Relaxed structures: P63/mmc Tm(10-11) on Fm-3m CaO(100)

3 cells of Tm(10-11) on 6 of CaO(100), with [2-1-1-3] along [011]; the film is strained by +4.4% and −1.5% in the plane and −1.1% along its normal. The learned potential PET-MAD placed the film on the substrate, for up to three pairs of terminations. DFT then relaxed up to 6 Å on each side of the interface, with the rest of the substrate held and the rest of the film rigid, and the same atoms of each slab alone.

The interface (Ca48O48Tm30), relaxed in r2SCAN+rVV10:
126
Lattice="-6.7783 0 0 -3.3892 -10.1675 0 0 0 44.8" pbc="T T F"
Ca -8.472 -8.476 7.096
Ca -5.083 -8.476 7.096
O -6.779 -6.781 7.127
O -3.39 -6.781 7.127
Ca -8.472 -5.087 7.096
Ca -5.083 -5.087 7.096
O -6.779 -3.392 7.127
O -3.39 -3.392 7.127
Ca -5.083 -1.698 7.096
Ca -1.694 -1.698 7.096
O -3.39 -0.003 7.127
O -0.001 -0.003 7.127
O -8.474 -8.473 9.472
O -5.085 -8.473 9.472
Ca -6.778 -6.779 9.462
Ca -3.389 -6.779 9.462
O -5.085 -5.084 9.472
O -1.695 -5.084 9.472
Ca -6.778 -3.39 9.462
Ca -3.389 -3.39 9.462
O -5.085 -1.695 9.472
O -1.695 -1.695 9.472
Ca -6.778 -0.001 9.462
Ca -3.389 -0.001 9.462
Ca -8.473 -8.473 11.853
Ca -5.084 -8.473 11.853
O -6.778 -6.778 11.853
O -3.389 -6.778 11.853
Ca -5.084 -5.084 11.853
Ca -1.695 -5.084 11.853
O -6.778 -3.389 11.853
O -3.389 -3.389 11.853
Ca -5.084 -1.695 11.853
Ca -1.695 -1.695 11.853
O -3.389 0 11.853
O 0 0 11.853
O -8.473 -8.473 14.25
O -5.084 -8.473 14.25
Ca -6.778 -6.778 14.25
Ca -3.389 -6.778 14.25
O -5.084 -5.084 14.25
O -1.695 -5.084 14.25
Ca -6.778 -3.389 14.25
Ca -3.389 -3.389 14.25
O -5.084 -1.695 14.25
O -1.695 -1.695 14.25
Ca -3.389 0 14.25
Ca 0 0 14.25
Ca -8.473 -8.473 16.646
Ca -5.084 -8.473 16.646
O -6.778 -6.778 16.646
O -3.389 -6.778 16.646
Ca -5.084 -5.084 16.646
Ca -1.695 -5.084 16.646
O -6.778 -3.389 16.646
O -3.389 -3.389 16.646
Ca -5.084 -1.695 16.646
Ca -1.695 -1.695 16.646
O -3.389 0 16.646
O 0 0 16.646
O -8.473 -8.473 19.043
O -5.084 -8.473 19.043
Ca -6.778 -6.778 19.043
Ca -3.389 -6.778 19.043
O -5.084 -5.084 19.043
O -1.695 -5.084 19.043
Ca -6.778 -3.389 19.043
Ca -3.389 -3.389 19.043
O -5.084 -1.695 19.043
O -1.695 -1.695 19.043
Ca -3.389 0 19.043
Ca 0 0 19.043
Ca -8.479 -8.471 21.428
Ca -5.093 -8.479 21.43
O -6.799 -6.784 21.441
O -3.397 -6.783 21.428
Ca -5.104 -5.083 21.415
Ca -1.707 -5.082 21.431
O -6.792 -3.387 21.439
O -3.394 -3.387 21.429
Ca -5.088 -1.695 21.427
Ca -1.694 -1.7 21.43
O -6.778 -0.001 21.439
O -3.395 -0.001 21.443
Ca -6.785 -6.763 23.813
Ca -3.47 -6.765 23.772
O -5.14 -5.087 23.789
Ca -6.765 -3.405 23.817
Ca -3.443 -3.393 23.779
Ca -6.766 -0.016 23.796
Ca -3.371 -0.012 23.803
O -8.492 -8.473 23.908
O -5.09 -8.489 23.856
O -1.754 -5.075 23.895
O -5.067 -1.697 23.87
O -1.672 -1.699 23.883
Tm -8.476 -8.441 26.166
Tm -1.97 -5.044 26.206
Tm -1.576 -1.679 26.225
Tm -5.093 -8.483 26.329
Tm -4.894 -1.753 26.37
Tm -5.292 -5.154 26.461
Tm -6.871 -3.151 28.62
Tm -9.653 -10.025 28.652
Tm -7.533 -6.549 28.671
Tm -2.825 -0.257 28.916
Tm -3.455 -3.709 28.959
Tm -4.22 -7.073 29.054
Tm -7.089 -8.391 31.265
Tm -5.96 -5.002 31.265
Tm -4.83 -1.612 31.265
Tm -3.735 -9.301 31.709
Tm -2.605 -5.912 31.709
Tm -1.476 -2.523 31.709
Tm -5.034 -7.122 34.07
Tm -3.905 -3.733 34.07
Tm -2.775 -0.344 34.07
Tm -8.47 -8.001 34.534
Tm -7.34 -4.612 34.534
Tm -6.21 -1.223 34.534
Tm -4.168 -9.253 36.741
Tm -3.039 -5.864 36.741
Tm -1.909 -2.475 36.741
Tm -7.584 -10.06 37.157
Tm -6.454 -6.67 37.157
Tm -5.325 -3.281 37.157

The strained slab of P63/mmc Tm(10-11) alone (Tm30), relaxed in r2SCAN+rVV10:
30
Lattice="-6.7783 0 0 -3.3892 -10.1675 0 0 0 25.6" pbc="T T F"
Tm -3.591 -7.689 7.431
Tm -2.462 -4.3 7.433
Tm -1.331 -0.911 7.431
Tm -6.938 -8.531 7.812
Tm -5.809 -5.141 7.812
Tm -4.679 -1.753 7.813
Tm -9.403 -9.766 9.924
Tm -8.273 -6.377 9.924
Tm -7.144 -2.987 9.925
Tm -4.953 -7.269 10.374
Tm -3.825 -3.88 10.375
Tm -2.694 -0.49 10.374
Tm -7.383 -8.464 12.589
Tm -6.253 -5.074 12.589
Tm -5.123 -1.685 12.589
Tm -4.029 -9.374 13.033
Tm -2.899 -5.985 13.033
Tm -1.769 -2.596 13.033
Tm -5.328 -7.195 15.393
Tm -4.198 -3.806 15.393
Tm -3.068 -0.417 15.393
Tm -8.763 -8.074 15.858
Tm -7.633 -4.685 15.858
Tm -6.504 -1.296 15.858
Tm -4.462 -9.326 18.064
Tm -3.332 -5.937 18.064
Tm -2.202 -2.548 18.064
Tm -7.877 -10.133 18.48
Tm -6.748 -6.744 18.48
Tm -5.618 -3.354 18.48
